Relaxed structures from a DFT study of gaseous N2F4; name: tetrafluorohydrazine

They can include metastable forms and fragments. An ion may have rearranged or come apart. Learned potentials proposed many of the starting structures.

The neutral form of the molecule with SMILES FN(F)N(F)F (4 F and 2 N atoms, singlet), relaxed in ωB97X-D3(BJ):
6
pbc="F F F"
F -1.529 0.66 -0.404
N -0.615 -0.353 -0.455
F -0.788 -0.992 0.745
N 0.64 0.382 -0.391
F 1.552 -0.633 -0.356
F 0.74 0.935 0.86

The cation of the molecule with SMILES FN(F)N(F)F (4 F and 2 N atoms, charge +1, doublet), relaxed in ωB97X-D3(BJ):
6
pbc="F F F"
F -1.652 -0.612 -0.349
N -0.82 -0.129 0.507
F -1.218 1.065 0.779
N 0.82 0.13 -0.506
F 1.219 -1.063 -0.782
F 1.651 0.61 0.351

The anion of the molecule with SMILES FN(F)N(F)F (4 F and 2 N atoms, charge -1, doublet), relaxed in ωB97X-D3(BJ):
6
pbc="F F F"
F -1.929 0.818 -0.573
N -0.496 -0.381 -0.395
F -0.86 -0.833 0.87
N 0.523 0.347 -0.391
F 1.96 -0.859 -0.364
F 0.801 0.908 0.852
